Relaxed structures from a DFT study of HNMe2 adsorbed on Si(111), with one CH3 on each top Si atom

They can include metastable forms and reference structures, such as a clean host or a free molecule. Learned potentials proposed many of the starting structures, and made any amorphous part.

A slab (C11H43NSi54), relaxed in r2SCAN+rVV10 with the first 27 atoms held:
109
Lattice="11.531 0 0 -5.7655 9.9862 0 0 0 32" pbc="T T F"
H 1.919 1.111 5
H 5.762 1.111 5
H 9.606 1.111 5
H -0.003 4.44 5
H 3.841 4.44 5
H 7.684 4.44 5
H -1.925 7.769 5
H 1.919 7.769 5
H 5.762 7.769 5
Si 1.922 1.11 6.495
Si 5.766 1.11 6.495
Si 9.609 1.11 6.495
Si 0 4.438 6.495
Si 3.844 4.438 6.495
Si 7.687 4.438 6.495
Si -1.922 7.767 6.495
Si 1.922 7.767 6.495
Si 5.766 7.767 6.495
Si 0 0 7.28
Si 3.844 0 7.28
Si 7.687 0 7.28
Si -1.922 3.329 7.28
Si 1.922 3.329 7.28
Si 5.766 3.329 7.28
Si -3.844 6.657 7.28
Si 0 6.657 7.28
Si 3.844 6.657 7.28
Si -0.001 0.001 9.629
Si 3.843 0 9.629
Si 7.687 0 9.629
Si -1.922 3.329 9.629
Si 1.922 3.329 9.629
Si 5.765 3.328 9.629
Si -3.844 6.658 9.627
Si 0.001 6.658 9.629
Si 3.844 6.658 9.629
Si 0 2.22 10.415
Si 3.844 2.218 10.415
Si 7.688 2.219 10.415
Si -1.922 5.549 10.411
Si 1.923 5.548 10.415
Si 5.767 5.547 10.412
Si -3.844 8.876 10.412
Si 0 8.876 10.415
Si 3.844 8.877 10.415
Si 0.002 2.218 12.765
Si 3.843 2.218 12.766
Si 7.689 2.218 12.766
Si -1.921 5.547 12.759
Si 1.923 5.546 12.764
Si 5.766 5.546 12.761
Si -3.844 8.877 12.761
Si 0 8.876 12.766
Si 3.843 8.875 12.766
Si 1.922 1.107 13.556
Si 5.767 1.109 13.555
Si 9.612 1.109 13.557
Si 0 4.438 13.552
Si 3.846 4.436 13.554
Si 7.69 4.439 13.552
Si -1.923 7.766 13.552
Si 1.922 7.764 13.557
Si 5.767 7.764 13.553
C 1.899 1.094 15.458
C 5.769 1.113 15.463
C 9.618 1.111 15.465
C 3.865 4.433 15.456
C 7.701 4.442 15.459
C -0.006 4.473 15.453
C -1.93 7.777 15.46
C 1.921 7.764 15.465
C 5.764 7.756 15.46
H 0.886 0.907 15.819
H 6.191 2.042 15.849
H 4.526 3.648 15.83
H 8.307 3.621 15.846
H -1.012 4.302 15.84
H 0.33 5.448 15.81
H 4.228 5.389 15.841
H 8.115 5.376 15.844
H 6.365 6.931 15.847
H 4.75 7.643 15.847
H -2.945 7.67 15.845
H -1.521 8.713 15.843
H 2.547 0.308 15.851
H 6.362 0.284 15.854
H 10.206 0.277 15.853
H 4.753 1.017 15.852
H 8.604 1.019 15.86
H 2.223 2.049 15.879
H 10.05 2.035 15.851
H 0.661 3.722 15.882
H 2.874 4.248 15.874
H 6.69 4.332 15.857
H 2.503 6.927 15.855
H -1.33 6.957 15.858
H 0.904 7.676 15.853
H 2.351 8.688 15.856
H 6.175 8.686 15.856
H -0.208 3.193 18.212
N 1.866 3.375 18.161
H 1.134 5.325 18.202
H 0.671 1.664 18.295
H 2.892 5.192 18.298
H 2.688 2.859 18.452
C 0.671 2.7 18.636
C 1.955 4.745 18.634
H 0.562 2.71 19.733
H 1.891 4.842 19.73

A slab (C11H43NSi54), relaxed in r2SCAN+rVV10 with the first 27 atoms held:
109
Lattice="11.531 0 0 -5.7655 9.9862 0 0 0 32" pbc="T T F"
H 1.919 1.111 5
H 5.762 1.111 5
H 9.606 1.111 5
H -0.003 4.44 5
H 3.841 4.44 5
H 7.684 4.44 5
H -1.925 7.769 5
H 1.919 7.769 5
H 5.762 7.769 5
Si 1.922 1.11 6.495
Si 5.766 1.11 6.495
Si 9.609 1.11 6.495
Si 0 4.438 6.495
Si 3.844 4.438 6.495
Si 7.687 4.438 6.495
Si -1.922 7.767 6.495
Si 1.922 7.767 6.495
Si 5.766 7.767 6.495
Si 0 0 7.28
Si 3.844 0 7.28
Si 7.687 0 7.28
Si -1.922 3.329 7.28
Si 1.922 3.329 7.28
Si 5.766 3.329 7.28
Si -3.844 6.657 7.28
Si 0 6.657 7.28
Si 3.844 6.657 7.28
Si -0.001 0.001 9.629
Si 3.843 0 9.629
Si 7.686 0 9.629
Si -1.923 3.329 9.629
Si 1.92 3.329 9.629
Si 5.765 3.33 9.629
Si -0.001 6.657 9.629
Si 3.843 6.657 9.629
Si 7.686 6.657 9.629
Si -0.001 2.219 10.415
Si 3.844 2.22 10.412
Si 7.687 2.219 10.414
Si -1.923 5.548 10.414
Si 1.921 5.548 10.414
Si 5.765 5.548 10.417
Si -3.844 8.876 10.413
Si -0.001 8.876 10.414
Si 3.843 8.876 10.413
Si -0.002 2.218 12.764
Si 3.841 2.217 12.761
Si 7.686 2.218 12.763
Si -1.922 5.546 12.763
Si 1.919 5.546 12.764
Si 5.763 5.547 12.769
Si -3.845 8.875 12.763
Si -0.001 8.875 12.764
Si 3.842 8.877 12.762
Si 1.92 1.107 13.552
Si 5.763 1.109 13.552
Si 9.608 1.109 13.555
Si -0.001 4.436 13.557
Si 3.841 4.435 13.556
Si 7.687 4.437 13.554
Si -1.923 7.765 13.553
Si 1.922 7.766 13.553
Si 5.764 7.768 13.555
C 1.934 1.118 15.456
C 5.762 1.109 15.46
C 9.611 1.095 15.459
C -0.002 4.439 15.462
C 3.835 4.434 15.463
C 7.694 4.432 15.462
C -1.918 7.765 15.46
C 1.923 7.768 15.46
C 5.768 7.779 15.463
H 10.19 0.248 15.831
H 2.507 0.274 15.845
H 6.371 0.291 15.85
H 4.749 0.99 15.848
H 8.595 1.009 15.849
H 2.392 2.037 15.828
H 6.166 2.045 15.849
H 8.309 3.616 15.845
H 2.822 4.307 15.849
H -1.021 4.369 15.848
H 0.444 5.358 15.848
H -1.307 6.948 15.847
H -1.515 8.702 15.849
H 2.326 8.706 15.848
H 6.165 8.721 15.844
H 0.925 1.071 15.87
H 10.064 1.999 15.87
H 0.554 3.591 15.864
H 4.449 3.621 15.855
H 6.683 4.308 15.855
H 4.231 5.373 15.855
H 8.094 5.37 15.852
H 2.534 6.952 15.85
H 6.384 6.968 15.856
H -2.93 7.646 15.853
H 0.911 7.649 15.851
H 4.758 7.655 15.856
N 0.072 2.166 18.198
H 0.839 0.23 18.253
H 10.609 0.331 18.332
H 2.142 2.385 18.273
H 1.235 3.898 18.341
H -0.762 2.668 18.481
C 0.003 0.796 18.674
C 1.249 2.863 18.685
H 0.058 0.702 19.771
H 1.347 2.859 19.783

A slab (C11H43NSi54), relaxed in r2SCAN+rVV10 with the first 27 atoms held:
109
Lattice="11.531 0 0 -5.7655 9.9862 0 0 0 32" pbc="T T F"
H 1.919 1.111 5
H 5.762 1.111 5
H 9.606 1.111 5
H -0.003 4.44 5
H 3.841 4.44 5
H 7.684 4.44 5
H -1.925 7.769 5
H 1.919 7.769 5
H 5.762 7.769 5
Si 1.922 1.11 6.495
Si 5.766 1.11 6.495
Si 9.609 1.11 6.495
Si 0 4.438 6.495
Si 3.844 4.438 6.495
Si 7.687 4.438 6.495
Si -1.922 7.767 6.495
Si 1.922 7.767 6.495
Si 5.766 7.767 6.495
Si 0 0 7.28
Si 3.844 0 7.28
Si 7.687 0 7.28
Si -1.922 3.329 7.28
Si 1.922 3.329 7.28
Si 5.766 3.329 7.28
Si -3.844 6.657 7.28
Si 0 6.657 7.28
Si 3.844 6.657 7.28
Si 0 0.001 9.629
Si 3.843 0 9.629
Si 7.687 0 9.629
Si -1.922 3.329 9.629
Si 1.921 3.329 9.629
Si 5.766 3.329 9.629
Si -3.845 6.658 9.629
Si 0 6.658 9.629
Si 3.844 6.657 9.629
Si 0 2.219 10.415
Si 3.844 2.22 10.413
Si 7.688 2.219 10.414
Si -1.923 5.548 10.412
Si 1.922 5.548 10.413
Si 5.766 5.548 10.417
Si -3.844 8.877 10.414
Si 0 8.877 10.414
Si 3.844 8.876 10.413
Si 0 2.218 12.765
Si 3.842 2.217 12.762
Si 7.688 2.218 12.764
Si -1.92 5.546 12.761
Si 1.922 5.547 12.763
Si 5.766 5.546 12.769
Si -3.844 8.876 12.764
Si 0 8.876 12.764
Si 3.844 8.878 12.763
Si 1.921 1.108 13.555
Si 5.765 1.109 13.553
Si 9.61 1.109 13.558
Si 0.002 4.437 13.553
Si 3.842 4.436 13.555
Si 7.691 4.436 13.555
Si -1.921 7.765 13.553
Si 1.923 7.766 13.553
Si 5.766 7.767 13.554
C 1.933 1.121 15.46
C 5.764 1.11 15.46
C 9.611 1.105 15.463
C -0.012 4.447 15.457
C 3.833 4.436 15.463
C 7.697 4.433 15.463
C -1.918 7.765 15.46
C 1.924 7.771 15.46
C 5.769 7.775 15.461
H 10.18 0.257 15.847
H 4.751 0.991 15.849
H 2.376 2.047 15.831
H 6.167 2.047 15.849
H 8.316 3.62 15.848
H 2.818 4.31 15.845
H -1.037 4.384 15.828
H 0.431 5.367 15.844
H -1.307 6.948 15.848
H -1.515 8.702 15.848
H 2.327 8.709 15.846
H 6.169 8.717 15.843
H 2.517 0.286 15.852
H 6.374 0.294 15.851
H 8.593 1.033 15.851
H 0.923 1.059 15.871
H 10.07 2.01 15.865
H 0.533 3.599 15.873
H 4.444 3.621 15.857
H 6.687 4.306 15.857
H 4.23 5.374 15.855
H 8.095 5.371 15.854
H 2.534 6.955 15.852
H 6.383 6.962 15.854
H -2.93 7.646 15.852
H 0.912 7.652 15.851
H 4.758 7.654 15.854
N -0.02 2.32 18.202
H 9.442 2.61 18.317
H 1.386 3.857 18.267
H -1.122 4.087 18.27
H 2.062 2.229 18.364
H -0.109 1.352 18.484
C 1.235 2.86 18.692
C -1.168 3.073 18.676
H 1.281 2.957 19.789
H -1.223 3.157 19.774

A slab (C11H43NSi54), relaxed in r2SCAN+rVV10 with the first 27 atoms held:
109
Lattice="11.531 0 0 -5.7655 9.9862 0 0 0 32" pbc="T T F"
H 1.919 1.111 5
H 5.762 1.111 5
H 9.606 1.111 5
H -0.003 4.44 5
H 3.841 4.44 5
H 7.684 4.44 5
H -1.925 7.769 5
H 1.919 7.769 5
H 5.762 7.769 5
Si 1.922 1.11 6.495
Si 5.766 1.11 6.495
Si 9.609 1.11 6.495
Si 0 4.438 6.495
Si 3.844 4.438 6.495
Si 7.687 4.438 6.495
Si -1.922 7.767 6.495
Si 1.922 7.767 6.495
Si 5.766 7.767 6.495
Si 0 0 7.28
Si 3.844 0 7.28
Si 7.687 0 7.28
Si -1.922 3.329 7.28
Si 1.922 3.329 7.28
Si 5.766 3.329 7.28
Si -3.844 6.657 7.28
Si 0 6.657 7.28
Si 3.844 6.657 7.28
Si 0 0 9.629
Si 3.844 -0.001 9.629
Si 7.687 0 9.629
Si -1.922 3.329 9.629
Si 1.922 3.328 9.629
Si 5.766 3.329 9.629
Si -3.844 6.659 9.628
Si -0.001 6.658 9.628
Si 3.844 6.658 9.628
Si 0 2.219 10.414
Si 3.844 2.218 10.412
Si 7.688 2.219 10.415
Si -1.922 5.549 10.414
Si 1.922 5.548 10.411
Si 5.767 5.548 10.412
Si -3.843 8.877 10.416
Si 0 8.877 10.415
Si 3.845 8.876 10.414
Si 0 2.215 12.764
Si 3.844 2.215 12.761
Si 7.687 2.218 12.765
Si -1.924 5.548 12.763
Si 1.921 5.547 12.76
Si 5.768 5.548 12.761
Si -3.844 8.876 12.767
Si -0.002 8.876 12.766
Si 3.845 8.875 12.763
Si -0.001 4.436 13.547
Si 3.846 4.436 13.542
Si 1.922 7.766 13.55
Si 1.923 1.109 13.559
Si 5.766 1.109 13.557
Si 9.609 1.107 13.556
Si 7.688 4.437 13.556
Si -1.922 7.766 13.559
Si 5.766 7.765 13.558
C 3.853 4.436 15.446
C 1.922 1.117 15.465
C 5.767 1.112 15.463
C 9.613 1.104 15.462
C 0.002 4.447 15.452
C 7.695 4.441 15.462
C -1.92 7.774 15.464
C 1.942 7.76 15.456
C 5.77 7.763 15.464
H 10.216 0.281 15.849
H 4.48 3.633 15.838
H 0.663 3.674 15.849
H 2.845 4.293 15.839
H 0.342 5.414 15.825
H 4.236 5.381 15.836
H 8.112 5.372 15.85
H 2.589 6.96 15.822
H -1.511 8.709 15.849
H 2.325 8.703 15.849
H 2.526 0.297 15.86
H 6.364 0.288 15.855
H 0.909 1.006 15.856
H 4.753 1.009 15.855
H 8.601 0.993 15.855
H 6.184 2.043 15.852
H 10.025 2.035 15.855
H 2.331 2.051 15.854
H 8.295 3.617 15.852
H -0.998 4.272 15.852
H 6.683 4.335 15.859
H 6.377 6.943 15.852
H -1.317 6.956 15.862
H 0.942 7.607 15.867
H 4.76 7.648 15.86
H -2.933 7.664 15.856
H 6.179 8.697 15.855
H 1.79 5.63 17.474
H 2.908 3.546 18.249
H 4.156 5.691 18.252
H 1.138 3.602 18.438
N 2.026 5.495 18.449
H 3.231 7.204 18.423
C 2.073 4.074 18.742
C 3.283 6.16 18.738
H 2.186 3.931 19.819
H 3.46 6.145 19.817
